Relaxed point defects in Tl2SnAs2S6 (P-3)

Each is one defect in a periodic cell, named by the atoms that it adds and removes. Nearby atoms may have rearranged, and its site needn't be the most stable one. Unless it was free, the lattice is the bulk crystal's, which may come from another functional.

One interstitial Sn atom (As10S30Sn6Tl10, charge +4), relaxed in r2SCAN+rVV10:
56
Lattice="-3.3424 -5.7893 7.1502 -10.0273 5.7893 0 -10.0273 -5.7893 -7.1502" pbc="T T T"
As -13.361 -3.824 -6.6
S -11.925 -5.335 -5.473
S -15.225 -4.427 -5.544
S -8.623 -4.399 -5.473
S -12.87 -1.954 -5.499
S -19.54 -1.888 -5.446
Tl -9.937 -1.646 -4.382
Tl -16.531 -1.937 -4.317
Sn -10.011 -5.756 -3.625
Tl -20.196 -4.1 -2.862
Tl -13.559 -3.918 -2.877
Tl -6.436 -3.592 -2.819
S -14.928 -6.472 -1.758
S -8.119 -6.233 -1.752
S -10.545 -3.892 -1.774
S -13.587 1.909 -1.762
S -11.436 -7.143 -1.746
S -14.852 -1.408 -1.675
S -8.19 -1.263 -1.732
S -4.877 -0.769 -1.669
S -11.469 -0.589 -1.699
S -17.29 -3.847 -1.624
As -10.01 -1.88 -0.653
As -13.452 -7.672 -0.615
As -16.729 -1.942 -0.605
As -3.369 -1.999 -0.532
Sn -13.38 0.004 -0.062
Sn -16.711 -5.802 0.001
Sn -10.031 -5.777 -0.023
Sn -6.674 -0.013 -0.02
As -13.344 -3.804 0.408
As -6.654 -3.787 0.445
As -19.936 -3.913 0.536
As -10.041 1.889 0.58
S -9.526 -7.75 1.532
S -8.484 -4.528 1.538
S -15.198 -4.434 1.536
S -11.839 -5.051 1.576
S -5.149 -5.025 1.578
S -12.983 -1.912 1.576
S -8.594 0.584 1.623
S -11.874 1.282 1.646
S -18.521 -5.138 1.725
S -6.461 -1.912 1.679
Tl -3.586 -2.155 2.728
Tl -16.542 -1.815 2.717
Tl -9.998 -2.061 2.763
Tl -13.398 -3.727 4.342
Tl -6.795 -4.002 4.358
S -10.423 -3.879 5.513
S -3.78 -3.833 5.516
S -14.909 -1.24 5.531
S -11.521 -0.727 5.527
S -8.168 -1.411 5.611
As -10.051 -2.006 6.705
Sn -13.35 -0.002 7.1

One interstitial Sn atom (As10S30Sn6Tl10, charge +2), relaxed in r2SCAN+rVV10:
56
Lattice="-3.3424 -5.7893 7.1502 -10.0273 5.7893 0 -10.0273 -5.7893 -7.1502" pbc="T T T"
As -13.458 -3.857 -6.661
S -11.936 -5.211 -5.597
S -8.556 -4.409 -5.635
S -15.234 -4.552 -5.504
S -13.082 -1.969 -5.529
Tl -16.547 -1.961 -4.445
Tl -10.118 -1.705 -4.426
Sn -10 -5.781 -3.598
Tl -19.981 -4.087 -2.792
Tl -13.527 -3.839 -2.775
Tl -6.498 -3.675 -2.785
S -14.9 -6.481 -1.737
S -17.006 -3.823 -1.694
S -14.842 -1.242 -1.719
S -8.232 -1.224 -1.729
S -4.882 -0.757 -1.699
S -11.55 -0.662 -1.711
S -13.636 1.923 -1.708
S -11.489 -7.159 -1.569
S -8.105 -6.352 -1.599
S -10.487 -3.851 -1.593
As -13.478 -7.738 -0.555
As -3.362 -1.96 -0.553
As -16.612 -1.941 -0.557
As -10.038 -1.84 -0.573
Sn -16.711 -5.795 -0.041
Sn -13.366 0.008 -0.027
Sn -6.687 -0.01 -0.045
Sn -10.009 -5.79 0.081
As -13.364 -3.889 0.513
As -19.94 -3.837 0.49
As -6.669 -3.827 0.486
As -10.016 1.838 0.51
S -9.576 3.845 1.54
S -9.537 -7.736 1.63
S -5.15 -5.041 1.622
S -15.154 -4.646 1.65
S -8.496 -4.487 1.627
S -13.114 -1.95 1.63
S -6.401 -1.923 1.64
S -8.504 0.655 1.642
S -18.52 -5.105 1.657
S -11.832 -5.066 1.686
S -11.823 1.214 1.664
Tl -3.501 -2.098 2.717
Tl -10.087 -1.95 2.686
Tl -16.497 -1.941 2.717
Tl -6.877 -3.851 4.368
Tl -13.328 -3.832 4.407
S -8.247 -1.152 5.427
S -11.568 -0.725 5.415
S -10.295 -3.845 5.451
S -3.809 -3.843 5.461
S -14.903 -1.286 5.469
As -10.033 -1.91 6.571
Sn -13.386 0.001 7.025

One interstitial Sn atom (As10S30Sn6Tl10, charge +3, atomic moments summing to 0.7 μB), relaxed in r2SCAN+rVV10:
56
Lattice="-3.3424 -5.7893 7.1502 -10.0273 5.7893 0 -10.0273 -5.7893 -7.1502" pbc="T T T"
As -13.434 -3.865 -6.623
S -8.591 -4.402 -5.553
S -11.934 -5.262 -5.526
S -15.24 -4.542 -5.514
S -13.051 -1.969 -5.521
S -19.566 -1.917 -5.517
Tl -16.507 -1.943 -4.409
Tl -10.108 -1.656 -4.418
Sn -10.022 -5.787 -3.605
Tl -19.984 -4.13 -2.797
Tl -13.569 -3.849 -2.807
Tl -6.441 -3.652 -2.798
S -8.214 -1.239 -1.766
S -11.46 -7.172 -1.659
S -14.899 -6.477 -1.742
S -8.115 -6.311 -1.685
S -10.516 -3.874 -1.693
S -17.033 -3.82 -1.697
S -14.836 -1.251 -1.703
S -4.871 -0.779 -1.698
S -11.506 -0.624 -1.668
S -13.586 1.916 -1.706
As -13.458 -7.715 -0.585
As -16.643 -1.926 -0.594
As -10.003 -1.875 -0.619
As -3.359 -1.972 -0.531
Sn -6.678 -0.017 -0.063
Sn -16.711 -5.791 -0.038
Sn -10.022 -5.79 0.023
Sn -13.373 0.014 -0.002
As -19.965 -3.86 0.52
As -13.378 -3.855 0.485
As -6.663 -3.816 0.464
As -10.046 1.872 0.559
S -9.542 -7.733 1.587
S -11.834 -5.055 1.623
S -5.156 -5.014 1.632
S -15.167 -4.607 1.631
S -8.5 -4.503 1.57
S -13.106 -1.939 1.638
S -6.455 -1.917 1.641
S -8.545 0.62 1.607
S -18.523 -5.106 1.668
S -11.836 1.233 1.703
Tl -3.572 -2.138 2.73
Tl -10.08 -1.99 2.687
Tl -16.497 -1.908 2.714
Tl -6.886 -3.889 4.37
Tl -13.328 -3.797 4.404
S -10.298 -3.854 5.449
S -8.228 -1.192 5.449
S -3.817 -3.845 5.502
S -14.896 -1.276 5.514
S -11.558 -0.734 5.471
As -10.014 -1.94 6.602
Sn -13.372 0 7.068

S in place of one Tl atom (As10S31Sn5Tl9, charge +3), loosely relaxed in r2SCAN+rVV10:
55
Lattice="-3.3424 -5.7893 7.1502 -10.0273 5.7893 0 -10.0273 -5.7893 -7.1502" pbc="T T T"
Sn -20.045 -0.037 -7.057
As -13.371 -3.939 -6.658
S -12.921 -1.997 -5.551
S -11.91 -5.208 -5.512
S -8.582 -4.229 -5.52
S -19.534 -1.861 -5.404
Tl -16.522 -2.197 -4.298
Tl -20.084 -3.907 -2.862
Tl -12.909 -3.809 -2.923
Tl -6.72 -3.488 -2.792
S -11.445 -7.035 -1.766
S -10.114 -3.865 -1.71
S -8.345 -1.061 -1.697
S -17.871 -0.671 -1.744
S -13.877 -9.582 -1.569
S -14.807 -6.162 -1.589
S -17.226 -3.969 -1.604
S -4.939 -0.816 -1.65
S -13.67 1.845 -1.648
S -11.663 -0.874 -1.531
S -14.738 -1.763 -1.121
As -13.352 -7.598 -0.874
As -9.988 -1.961 -0.484
As -3.389 -2.001 -0.506
As -16.885 -2.143 -0.362
Sn -9.709 -5.839 -0.217
Sn -6.741 0.022 -0.002
Sn -16.84 -5.853 0.076
Sn -13.269 0.131 0.198
As -20.078 -3.938 0.417
As -13.704 -3.387 0.363
As -6.77 -3.8 0.553
As -9.955 2.051 0.557
S -9.437 -7.784 1.447
S -13.113 -7.393 1.502
S -15.371 -4.298 1.549
S -11.78 -6.028 1.746
S -18.745 -5.218 1.672
S -5.201 -4.965 1.692
S -8.585 -4.627 1.669
S -6.66 -1.907 1.731
S -8.525 0.752 1.691
S -5.115 1.124 1.676
S -11.817 1.477 1.721
S -13.11 -1.865 1.885
Tl -3.701 -1.874 2.681
Tl -9.964 -1.821 2.811
Tl -16.517 -1.741 2.92
Tl -13.478 -4.16 4.398
Tl -6.933 -3.977 4.41
S -10.407 -3.822 5.501
S -8.185 -1.334 5.516
S -14.876 -1.297 5.582
S -11.476 -0.58 5.623
As -10.014 -1.957 6.69

S in place of one Tl atom (As10S31Sn5Tl9, charge +1), loosely relaxed in r2SCAN+rVV10:
55
Lattice="-3.3424 -5.7893 7.1502 -10.0273 5.7893 0 -10.0273 -5.7893 -7.1502" pbc="T T T"
Sn -20.033 -0.068 -6.978
As -13.389 -3.951 -6.63
S -12.94 -2.006 -5.571
S -11.961 -5.247 -5.462
S -15.2 -4.59 -5.457
S -8.55 -4.527 -5.382
S -19.711 -1.999 -5.38
Tl -16.636 -2.019 -4.346
Tl -13.027 -3.684 -2.89
Tl -6.779 -3.659 -2.764
Tl -20.034 -3.98 -2.718
S -11.442 -7.036 -1.748
S -8.262 -1.126 -1.691
S -11.576 -0.804 -1.655
S -18.097 -0.684 -1.727
S -13.631 1.905 -1.654
S -14.8 -6.21 -1.607
S -17.119 -3.885 -1.602
S -10.198 -3.87 -1.637
S -4.883 -0.766 -1.635
S -14.825 -1.414 -1.521
S -13.862 -9.55 -1.401
As -13.309 -7.545 -0.757
As -16.739 -1.972 -0.477
As -3.339 -1.962 -0.51
As -9.997 -1.924 -0.524
Sn -9.823 -5.848 -0.069
Sn -13.34 -0.017 0.034
Sn -6.702 -0.004 0.013
Sn -16.81 -5.815 0.069
As -13.611 -3.712 0.424
As -20.115 -3.964 0.561
As -6.711 -3.876 0.566
As -10.022 1.909 0.585
S -12.032 -5.348 1.431
S -13.031 -7.067 1.472
S -9.578 -7.784 1.556
S -15.328 -4.403 1.628
S -18.615 -5.179 1.724
S -5.162 -5.07 1.688
S -8.529 -4.618 1.72
S -12.993 -2.014 1.719
S -6.469 -1.96 1.698
S -8.505 0.689 1.698
S -11.833 1.181 1.711
Tl -3.468 -2.048 2.716
Tl -16.701 -1.838 2.816
Tl -9.954 -1.846 2.77
Tl -13.464 -3.986 4.44
Tl -6.846 -3.918 4.442
S -10.35 -3.837 5.503
S -8.211 -1.245 5.491
S -14.872 -1.207 5.562
S -11.569 -0.689 5.573
As -10.027 -1.939 6.654

S in place of one Tl atom (As10S31Sn5Tl9, charge +2, atomic moments summing to 0.7 μB), loosely relaxed in r2SCAN+rVV10:
55
Lattice="-3.3424 -5.7893 7.1502 -10.0273 5.7893 0 -10.0273 -5.7893 -7.1502" pbc="T T T"
Sn -20.029 -0.068 -7.007
As -13.373 -3.966 -6.637
S -12.874 -2.023 -5.577
S -11.946 -5.274 -5.484
S -15.169 -4.642 -5.452
S -8.582 -4.413 -5.419
S -19.58 -1.943 -5.392
Tl -16.579 -2.165 -4.259
Tl -12.851 -3.743 -2.928
Tl -20.129 -3.946 -2.786
Tl -6.78 -3.546 -2.785
S -11.452 -6.997 -1.801
S -10.077 -3.867 -1.682
S -8.313 -1.067 -1.702
S -17.992 -0.655 -1.716
S -13.657 1.859 -1.666
S -14.791 -6.14 -1.603
S -17.25 -3.922 -1.554
S -11.624 -0.861 -1.595
S -4.911 -0.803 -1.625
S -13.863 -9.534 -1.441
S -14.776 -1.676 -1.248
As -13.315 -7.525 -0.796
As -9.984 -1.95 -0.511
As -3.367 -2.007 -0.499
As -16.861 -2.053 -0.372
Sn -9.821 -5.86 -0.106
Sn -6.722 0.01 0.013
Sn -16.813 -5.851 0.071
Sn -13.306 0.052 0.11
As -13.691 -3.497 0.334
As -20.116 -3.983 0.506
As -6.746 -3.862 0.556
As -9.981 1.977 0.567
S -12.994 -7.076 1.442
S -11.961 -5.397 1.411
S -9.486 -7.835 1.478
S -15.363 -4.307 1.558
S -18.711 -5.285 1.696
S -5.156 -4.989 1.693
S -8.52 -4.677 1.711
S -6.617 -1.949 1.71
S -8.535 0.691 1.697
S -11.837 1.362 1.702
S -13.023 -1.941 1.786
Tl -3.661 -1.952 2.719
Tl -9.914 -1.904 2.786
Tl -16.613 -1.752 2.883
Tl -13.444 -4.088 4.396
Tl -6.873 -3.963 4.447
S -10.368 -3.84 5.509
S -8.187 -1.304 5.499
S -14.877 -1.264 5.582
S -11.536 -0.662 5.585
As -10.014 -1.951 6.671

S in place of one As atom (As9S31Sn5Tl10, charge +1), relaxed in r2SCAN+rVV10:
55
Lattice="-3.3424 -5.7893 7.1502 -10.0273 5.7893 0 -10.0273 -5.7893 -7.1502" pbc="T T T"
As -13.334 -3.844 -6.625
S -11.844 -5.061 -5.475
S -8.474 -4.607 -5.452
S -15.17 -4.515 -5.491
S -12.998 -1.924 -5.52
Tl -9.973 -1.958 -4.472
Tl -16.812 -1.918 -4.423
Tl -13.484 -3.888 -2.779
Tl -6.457 -3.939 -2.736
Tl -20.189 -3.806 -2.712
S -13.566 -9.58 -1.663
S -11.551 -6.843 -1.705
S -14.917 -6.496 -1.724
S -17.072 -3.829 -1.678
S -14.87 -1.219 -1.669
S -5.015 -0.906 -1.676
S -13.459 1.871 -1.71
S -8.181 -6.422 -1.627
S -10.454 -3.767 -1.61
S -8.226 -1.415 -1.576
S -11.38 -0.652 -1.617
S -10.034 -1.942 -0.735
As -13.354 -7.624 -0.574
As -3.354 -1.966 -0.567
As -16.705 -1.92 -0.545
Sn -13.366 -11.548 0.01
Sn -16.72 -5.794 -0.039
Sn -13.387 -0.011 0.047
Sn -10.009 -5.813 0.07
Sn -6.678 0.013 0.081
As -20.059 -3.888 0.546
As -13.348 -3.902 0.516
As -6.676 -3.815 0.549
As -10.065 1.924 0.537
S -18.535 -5.123 1.636
S -15.183 -4.56 1.633
S -13 -1.962 1.617
S -9.717 -7.756 1.687
S -11.852 -5.094 1.696
S -5.184 -5.086 1.664
S -8.514 -4.499 1.653
S -6.389 -1.928 1.737
S -8.543 0.71 1.669
S -11.861 1.217 1.693
S -9.792 3.851 1.657
Tl -16.684 -1.966 2.689
Tl -9.972 -1.899 2.737
Tl -3.33 -1.921 2.712
Tl -6.68 -4.008 4.45
Tl -13.392 -3.611 4.41
S -10.356 -3.923 5.491
S -8.229 -1.306 5.49
S -15.013 -1.043 5.458
S -11.582 -0.771 5.484
As -10.052 -1.986 6.617

S in place of one Sn atom (As10S31Sn4Tl10, charge +2), relaxed in r2SCAN+rVV10:
55
Lattice="-3.3424 -5.7893 7.1502 -10.0273 5.7893 0 -10.0273 -5.7893 -7.1502" pbc="T T T"
As -13.292 -3.883 -6.657
S -8.665 -4.528 -5.672
S -19.633 -1.788 -5.665
S -11.782 -5.226 -5.644
S -13.039 -1.99 -5.461
Tl -16.596 -2.126 -4.406
Tl -9.99 -1.89 -4.387
Tl -6.67 -3.976 -2.745
Tl -13.394 -3.942 -2.689
Tl -19.928 -3.792 -2.741
S -16.904 -3.878 -1.651
S -10.321 -3.878 -1.653
S -14.896 -1.171 -1.693
S -8.181 -1.25 -1.712
S -11.517 -0.72 -1.675
S -4.766 -0.624 -1.669
S -13.58 2.006 -1.685
S -11.615 -7.082 -1.638
S -18.378 -6.882 -1.646
S -14.98 -6.703 -1.629
S -18.261 -0.786 -1.638
As -9.991 -1.94 -0.557
As -13.394 -7.816 -0.474
As -16.675 -1.932 -0.535
As -3.313 -1.88 -0.496
Sn -6.666 0.008 -0.062
Sn -10.059 -5.832 0.016
Sn -13.337 0.037 -0.018
Sn -16.73 -5.806 0.054
As -20.078 -3.915 0.484
As -13.397 -3.852 0.545
As -6.719 -3.873 0.533
As -10.002 2.013 0.456
S -5.135 -5.015 1.64
S -13.062 -1.916 1.648
S -6.501 -1.923 1.645
S -8.423 0.897 1.618
S -5.027 1.089 1.639
S -11.784 1.302 1.628
S -9.833 -7.806 1.681
S -18.627 -5.166 1.661
S -11.881 -5.076 1.672
S -8.493 -4.64 1.695
S -15.212 -4.539 1.695
Tl -3.47 -1.985 2.729
Tl -9.972 -1.876 2.678
Tl -16.736 -1.815 2.743
Tl -13.415 -3.911 4.372
Tl -6.781 -3.659 4.417
S -10.365 -3.802 5.458
S -3.742 -4.009 5.636
S -14.733 -1.276 5.652
S -11.609 -0.556 5.656
As -10.097 -1.92 6.663
S -13.352 -0.006 7.143

S in place of one Sn atom (As10S31Sn4Tl10, charge +1, atomic moments summing to 0.7 μB), relaxed in r2SCAN+rVV10:
55
Lattice="-3.3424 -5.7893 7.1502 -10.0273 5.7893 0 -10.0273 -5.7893 -7.1502" pbc="T T T"
As -13.307 -3.884 -6.641
S -11.799 -5.212 -5.619
S -8.636 -4.541 -5.642
S -19.652 -1.813 -5.635
S -13.05 -1.983 -5.452
Tl -16.619 -2.119 -4.422
Tl -10.004 -1.913 -4.384
Tl -6.685 -3.989 -2.756
Tl -13.409 -3.933 -2.697
Tl -19.939 -3.775 -2.748
S -8.177 -1.259 -1.71
S -14.902 -1.175 -1.689
S -18.267 -0.788 -1.658
S -11.512 -0.7 -1.673
S -4.767 -0.62 -1.663
S -13.633 1.999 -1.682
S -11.604 -7.075 -1.636
S -18.34 -6.916 -1.648
S -14.959 -6.654 -1.622
S -16.924 -3.874 -1.64
S -10.338 -3.872 -1.646
As -9.994 -1.931 -0.554
As -13.391 -7.809 -0.48
As -16.686 -1.925 -0.535
As -3.312 -1.887 -0.5
Sn -6.673 0.012 -0.062
Sn -10.051 -5.83 0.017
Sn -13.343 0.035 -0.021
Sn -16.725 -5.808 0.054
As -20.079 -3.91 0.486
As -13.395 -3.858 0.545
As -6.709 -3.88 0.532
As -10.004 2.007 0.462
S -13.043 -1.921 1.639
S -6.479 -1.926 1.632
S -8.446 0.847 1.613
S -5.064 1.119 1.642
S -11.795 1.297 1.624
S -9.78 -7.8 1.675
S -18.627 -5.17 1.658
S -11.884 -5.096 1.665
S -5.128 -5.014 1.655
S -8.489 -4.635 1.69
S -15.218 -4.528 1.694
Tl -3.458 -1.996 2.732
Tl -9.965 -1.883 2.689
Tl -16.726 -1.802 2.755
Tl -13.4 -3.884 4.368
Tl -6.75 -3.673 4.43
S -10.356 -3.807 5.451
S -3.722 -3.986 5.614
S -14.761 -1.263 5.622
S -11.591 -0.571 5.633
As -10.082 -1.918 6.649
S -13.352 -0.009 7.145

Tl in place of one S atom (As10S29Sn5Tl11, charge +1), relaxed in r2SCAN+rVV10:
55
Lattice="-3.3424 -5.7893 7.1502 -10.0273 5.7893 0 -10.0273 -5.7893 -7.1502" pbc="T T T"
As -13.383 -3.871 -6.659
S -11.927 -5.188 -5.562
S -8.517 -4.46 -5.48
S -13.03 -1.984 -5.501
S -19.823 -1.907 -5.449
Tl -16.837 -2.052 -4.47
Tl -10.059 -1.405 -4.412
Tl -10.34 -4.383 -3.026
Tl -6.333 -3.851 -2.682
Tl -20.132 -3.799 -2.692
Tl -13.805 -3.695 -2.709
S -14.96 -6.508 -1.72
S -15.018 -1.046 -1.709
S -4.867 -0.79 -1.71
S -13.399 1.922 -1.686
S -13.577 -9.539 -1.617
S -8.312 -6.386 -1.612
S -17.037 -3.77 -1.592
S -11.672 -1.135 -1.607
S -11.597 -6.775 -1.497
S -8.299 -1.433 -1.527
As -3.29 -1.899 -0.569
As -13.464 -7.611 -0.482
As -10.088 -2.274 -0.483
As -16.741 -1.808 -0.52
Sn -23.356 -5.76 0.003
Sn -16.751 -5.835 -0.002
Sn -13.318 -0.029 0.007
Sn -6.723 -0.028 -0.049
Sn -9.969 -5.911 0.272
As -6.596 -3.803 0.548
As -20.012 -3.878 0.569
As -13.35 -3.859 0.606
As -9.979 1.913 0.614
S -5.177 1.252 1.59
S -18.575 -5.193 1.666
S -5.05 -4.975 1.687
S -15.12 -4.73 1.697
S -8.425 -4.476 1.686
S -6.33 -1.904 1.689
S -8.415 0.8 1.739
S -11.73 1.055 1.723
S -9.594 -7.795 1.8
S -11.711 -4.856 1.808
S -13.3 -1.954 1.756
Tl -10.111 -1.763 2.618
Tl -3.328 -2.106 2.708
Tl -16.434 -1.885 2.741
Tl -6.721 -3.84 4.405
Tl -13.505 -3.868 4.566
S -10.346 -3.88 5.408
S -8.236 -1.229 5.468
S -14.87 -1.119 5.458
S -11.535 -0.684 5.495
As -10.047 -1.984 6.579

Tl in place of one S atom (As10S29Sn5Tl11, charge +3), relaxed in r2SCAN+rVV10:
55
Lattice="-3.3424 -5.7893 7.1502 -10.0273 5.7893 0 -10.0273 -5.7893 -7.1502" pbc="T T T"
As -13.374 -3.868 -6.623
S -11.883 -5.19 -5.512
S -19.666 -1.998 -5.49
S -13.078 -1.996 -5.45
S -8.487 -4.552 -5.432
Tl -16.682 -1.917 -4.42
Tl -10.084 -1.398 -4.43
Tl -10.342 -4.334 -3.046
Tl -6.345 -4.091 -2.725
Tl -13.87 -3.927 -2.716
Tl -20.148 -3.674 -2.707
S -4.793 -0.714 -1.83
S -14.966 -6.648 -1.724
S -16.93 -3.854 -1.683
S -8.207 -1.457 -1.668
S -14.906 -1.115 -1.716
S -13.494 1.965 -1.659
S -13.435 -9.572 -1.632
S -18.317 -0.762 -1.586
S -11.585 -6.704 -1.488
S -11.398 -0.666 -1.439
As -3.295 -1.84 -0.591
As -13.418 -7.665 -0.483
As -16.651 -1.927 -0.544
Sn -6.57 -0.062 -0.191
As -9.799 -1.453 -0.12
Sn -16.726 -5.873 -0.031
Sn -23.32 -5.785 0.015
Sn -13.396 0.033 0.058
Sn -9.938 -6.046 0.313
As -6.634 -3.827 0.427
As -10.275 2.014 0.464
As -20.014 -3.881 0.603
As -13.29 -3.864 0.562
S -8.816 0.399 1.234
S -8.562 -4.32 1.48
S -18.513 -5.175 1.642
S -5.242 -5.086 1.648
S -15.08 -4.739 1.623
S -6.363 -1.904 1.558
S -5.227 1.217 1.578
S -13.224 -1.934 1.7
S -11.715 -4.91 1.804
S -11.943 1.285 1.76
S -9.652 -7.842 1.919
Tl -16.475 -2.045 2.703
Tl -3.432 -1.942 2.712
Tl -10.27 -2.066 2.991
Tl -6.487 -3.884 4.368
Tl -13.575 -3.742 4.427
S -10.522 -3.885 5.488
S -8.188 -1.402 5.514
S -14.853 -1.078 5.452
S -11.413 -0.606 5.581
As -10.022 -2.003 6.666

Tl in place of one S atom (As10S29Sn5Tl11, charge -1), relaxed in r2SCAN+rVV10:
55
Lattice="-3.3424 -5.7893 7.1502 -10.0273 5.7893 0 -10.0273 -5.7893 -7.1502" pbc="T T T"
As -13.453 -3.852 -6.644
S -11.991 -5.197 -5.558
S -8.509 -4.449 -5.559
S -15.251 -4.474 -5.492
S -13.114 -1.954 -5.488
S -19.732 -1.895 -5.426
Tl -10.118 -1.536 -4.46
Tl -16.702 -1.815 -4.443
Tl -10.347 -4.651 -3.045
Tl -19.905 -3.996 -2.712
Tl -6.483 -3.784 -2.699
Tl -13.754 -3.836 -2.625
S -18.197 -0.726 -1.794
S -11.612 -7.256 -1.661
S -18.34 -6.788 -1.696
S -14.963 -6.567 -1.692
S -16.811 -3.818 -1.667
S -14.852 -1.138 -1.717
S -13.601 1.946 -1.676
S -8.185 -1.26 -1.629
S -11.6 -0.958 -1.622
S -4.753 -0.65 -1.623
As -9.989 -2.24 -0.763
As -13.45 -7.797 -0.555
As -16.673 -1.818 -0.609
As -3.313 -1.947 -0.494
Sn -16.713 -5.791 0.012
Sn -13.31 0.004 0.005
Sn -6.674 0.01 -0.021
Sn -0.02 -0.017 0.007
Sn -10.057 -5.606 0.079
As -19.991 -3.752 0.51
As -6.674 -3.827 0.645
As -9.949 1.94 0.606
As -13.297 -3.882 0.721
S -9.637 -7.649 1.637
S -18.51 -4.994 1.668
S -5.04 -4.974 1.683
S -15.146 -4.693 1.736
S -6.326 -1.88 1.701
S -8.442 0.749 1.717
S -11.725 1.123 1.705
S -13.261 -1.909 1.767
S -8.331 -4.631 1.904
S -11.808 -4.91 2.033
Tl -10.082 -1.959 2.441
Tl -16.567 -1.81 2.702
Tl -3.301 -2.173 2.808
Tl -6.894 -3.623 4.419
Tl -13.401 -3.951 4.547
S -10.246 -3.797 5.428
S -3.897 -3.933 5.536
S -14.838 -1.347 5.547
S -11.617 -0.698 5.453
As -10.066 -1.876 6.558

Tl in place of one S atom (As10S29Sn5Tl11, charge +2, atomic moments summing to 0.6 μB), loosely relaxed in r2SCAN+rVV10:
55
Lattice="-3.3424 -5.7893 7.1502 -10.0273 5.7893 0 -10.0273 -5.7893 -7.1502" pbc="T T T"
As -13.371 -3.858 -6.645
S -11.928 -5.2 -5.539
S -15.204 -4.516 -5.54
S -8.524 -4.454 -5.504
S -12.995 -1.985 -5.486
S -19.822 -1.897 -5.448
Tl -16.857 -2.053 -4.456
Tl -10.033 -1.438 -4.417
Tl -10.363 -4.463 -3.071
Tl -6.342 -3.99 -2.691
Tl -13.842 -3.795 -2.738
Tl -20.12 -3.702 -2.682
S -14.954 -6.535 -1.726
S -14.975 -1.068 -1.703
S -4.894 -0.77 -1.701
S -13.445 1.952 -1.666
S -13.612 -9.562 -1.604
S -8.32 -6.463 -1.583
S -16.981 -3.807 -1.61
S -11.558 -0.789 -1.619
S -11.583 -6.788 -1.453
S -8.276 -1.46 -1.548
As -3.311 -1.875 -0.556
As -13.475 -7.637 -0.476
As -10.126 -2.063 -0.503
As -16.701 -1.854 -0.52
Sn -16.734 -5.865 -0.006
Sn -23.37 -5.77 -0.002
Sn -13.364 0.016 0.025
Sn -6.701 -0.013 -0.029
Sn -9.954 -6.008 0.325
As -6.592 -3.782 0.496
As -19.983 -3.887 0.587
As -13.318 -3.896 0.572
As -10.02 1.936 0.598
S -8.508 -4.355 1.543
S -18.568 -5.243 1.659
S -5.116 -4.999 1.683
S -15.094 -4.738 1.678
S -13.25 -1.953 1.685
S -6.349 -1.9 1.675
S -8.441 0.805 1.7
S -11.778 1.117 1.735
S -11.7 -4.887 1.814
S -9.554 -7.837 1.867
Tl -3.38 -2.1 2.72
Tl -16.385 -1.971 2.737
Tl -10.161 -1.709 2.696
Tl -6.734 -3.919 4.387
Tl -13.47 -3.789 4.537
S -10.388 -3.89 5.431
S -8.212 -1.316 5.488
S -14.894 -1.101 5.457
S -11.48 -0.638 5.545
As -10.035 -2.001 6.614

Tl in place of one As atom (As9S30Sn5Tl11, charge -2), loosely relaxed in r2SCAN+rVV10:
55
Lattice="-3.3424 -5.7893 7.1502 -10.0273 5.7893 0 -10.0273 -5.7893 -7.1502" pbc="T T T"
As -13.394 -3.862 -6.616
S -8.552 -4.502 -5.578
S -11.889 -5.157 -5.539
S -15.194 -4.576 -5.489
S -19.621 -1.936 -5.515
S -13.078 -1.947 -5.431
Tl -16.556 -1.955 -4.382
Tl -10.039 -1.91 -4.27
Tl -19.872 -3.88 -2.773
Tl -7.142 -3.803 -2.717
Tl -13.142 -3.677 -2.68
S -10.218 -4.069 -1.867
S -8.04 -0.978 -1.898
S -11.799 -0.691 -1.868
S -18.274 -0.865 -1.695
S -11.589 -7.302 -1.603
S -18.201 -6.916 -1.64
S -14.819 -6.455 -1.56
S -16.958 -3.904 -1.632
S -14.967 -1.263 -1.626
S -4.568 -0.438 -1.552
S -14.004 2.068 -1.585
As -13.441 -7.861 -0.479
As -16.755 -1.98 -0.502
As -3.302 -1.924 -0.443
Tl -10.004 -1.902 -0.225
Sn -10.07 -5.811 -0.124
Sn -13.37 0.043 -0.121
Sn -6.654 0.015 -0.123
Sn -16.683 -5.775 0.078
As -6.713 -3.937 0.503
As -20.039 -3.849 0.516
As -13.401 -3.762 0.53
As -9.927 1.926 0.512
S -11.882 -5.077 1.549
S -6.379 -1.954 1.525
S -9.761 -7.715 1.634
S -5.16 -5.092 1.64
S -11.812 1.275 1.562
S -18.551 -5.06 1.708
S -8.495 -4.67 1.664
S -15.196 -4.477 1.692
S -13.093 -1.871 1.682
S -8.438 0.714 1.665
Tl -3.371 -1.965 2.796
Tl -10.059 -1.943 2.826
Tl -16.802 -1.849 2.807
Tl -6.777 -3.649 4.322
Tl -13.248 -4.256 4.421
S -3.86 -3.94 5.466
S -10.277 -3.73 5.507
S -11.496 -0.591 5.479
S -14.774 -1.533 5.553
As -9.997 -1.816 6.622
Sn -13.392 -0.052 7.105
